Relaxed structures: SrPb2Br6

In SrPb2Br6, a fraction x of the Br atoms was replaced by I. Every composition used one cell of 18 atoms with 12 of these sites, and the atoms and the lattice relaxed.

SrPb2Br6 (C2/m), relaxed in rVV10:
{"group": "C2/m", "cell": {"a": 7.815, "b": 4.512, "c": 18.399, "beta": 98.11}, "sites": [["Br", "4i", 0.0807, 0, 0.2418], ["Br", "4i", 0.1919, 0, 0.5754], ["Br", "4i", 0.1959, 0.5, 0.0881], ["Pb", "4i", 0.0556, 0.5, 0.6669], ["Sr", "2a", 0, 0, 0]]}

SrPb2Br6 (C2/m), relaxed in r2SCAN+rVV10:
{"group": "C2/m", "cell": {"a": 7.739, "b": 4.469, "c": 18.667, "beta": 97.93}, "sites": [["Br", "4i", 0.0818, 0, 0.2453], ["Br", "4i", 0.1929, 0, 0.5786], ["Br", "4i", 0.1954, 0.5, 0.0864], ["Pb", "4i", 0.0556, 0.5, 0.6668], ["Sr", "2a", 0, 0, 0]]}

SrPb2I2Br4 (Pm), relaxed in r2SCAN+rVV10:
{"group": "Pm", "cell": {"a": 7.836, "b": 4.526, "c": 19.618, "beta": 97.67}, "sites": [["Br", "1a", 0.2021, 0, 0.5807], ["Br", "1a", 0.6931, 0, 0.0888], ["Br", "1a", 0.8124, 0, 0.42], ["Br", "1a", 0.9226, 0, 0.7448], ["Br", "1b", 0.2015, 0.5, 0.0882], ["Br", "1b", 0.2969, 0.5, 0.419], ["Br", "1b", 0.4106, 0.5, 0.7492], ["Br", "1b", 0.5779, 0.5, 0.2548], ["I", "1a", 0.0836, 0, 0.2408], ["I", "1a", 0.3011, 0, 0.9093], ["I", "1b", 0.6823, 0.5, 0.5699], ["I", "1b", 0.8072, 0.5, 0.9095], ["Pb", "1a", 0.4467, 0, 0.3395], ["Pb", "1a", 0.5534, 0, 0.6685], ["Pb", "1b", 0.0598, 0.5, 0.6628], ["Pb", "1b", 0.9407, 0.5, 0.3368], ["Sr", "1a", 0.004, 0, 0.0103], ["Sr", "1b", 0.504, 0.5, 0.0071]]}

Sr2Pb4I5Br7 (Pm), relaxed in r2SCAN+rVV10:
{"group": "Pm", "cell": {"a": 7.867, "b": 4.542, "c": 19.698, "beta": 97.58}, "sites": [["Br", "1a", 0.0836, 0, 0.2497], ["Br", "1a", 0.2037, 0, 0.5825], ["Br", "1a", 0.3115, 0, 0.9118], ["Br", "1b", 0.404, 0.5, 0.7498], ["Br", "1b", 0.5841, 0.5, 0.2489], ["Br", "1b", 0.685, 0.5, 0.5878], ["Br", "1b", 0.7976, 0.5, 0.9101], ["I", "1a", 0.7023, 0, 0.0892], ["I", "1a", 0.8087, 0, 0.4276], ["I", "1a", 0.9303, 0, 0.7594], ["I", "1b", 0.1907, 0.5, 0.0873], ["I", "1b", 0.3096, 0.5, 0.4262], ["Pb", "1a", 0.4438, 0, 0.3291], ["Pb", "1a", 0.55, 0, 0.6695], ["Pb", "1b", 0.0571, 0.5, 0.6614], ["Pb", "1b", 0.9434, 0.5, 0.3298], ["Sr", "1a", 0.9964, 0, 0.9869], ["Sr", "1b", 0.4982, 0.5, 0.9929]]}

Sr2Pb4I11Br (Pm), relaxed in r2SCAN+rVV10:
{"group": "Pm", "cell": {"a": 7.984, "b": 4.612, "c": 21.049, "beta": 97.22}, "sites": [["Br", "1a", 0.6983, 0, 0.0796], ["I", "1a", 0.076, 0, 0.2447], ["I", "1a", 0.1935, 0, 0.5768], ["I", "1a", 0.3102, 0, 0.917], ["I", "1a", 0.8023, 0, 0.4215], ["I", "1a", 0.9194, 0, 0.7545], ["I", "1b", 0.1914, 0.5, 0.0924], ["I", "1b", 0.3113, 0.5, 0.4197], ["I", "1b", 0.4165, 0.5, 0.7549], ["I", "1b", 0.5869, 0.5, 0.2418], ["I", "1b", 0.6914, 0.5, 0.5777], ["I", "1b", 0.8002, 0.5, 0.9128], ["Pb", "1a", 0.4445, 0, 0.3302], ["Pb", "1a", 0.5551, 0, 0.6666], ["Pb", "1b", 0.0555, 0.5, 0.6657], ["Pb", "1b", 0.9438, 0.5, 0.3339], ["Sr", "1a", 0.9962, 0, 0.0019], ["Sr", "1b", 0.5078, 0.5, 0.0084]]}

SrPb2I6 (C2/m), relaxed in rVV10:
{"group": "C2/m", "cell": {"a": 8.076, "b": 4.664, "c": 20.949, "beta": 97.34}, "sites": [["I", "4i", 0.0815, 0, 0.244], ["I", "4i", 0.1917, 0, 0.5745], ["I", "4i", 0.1966, 0.5, 0.0905], ["Pb", "4i", 0.0551, 0.5, 0.6653], ["Sr", "2a", 0, 0, 0]]}

SrPb2I6 (C2/m), relaxed in r2SCAN+rVV10:
{"group": "C2/m", "cell": {"a": 8.012, "b": 4.628, "c": 21.224, "beta": 97.23}, "sites": [["I", "4i", 0.0824, 0, 0.2474], ["I", "4i", 0.1925, 0, 0.5776], ["I", "4i", 0.1962, 0.5, 0.0888], ["Pb", "4i", 0.055, 0.5, 0.6651], ["Sr", "2a", 0, 0, 0]]}
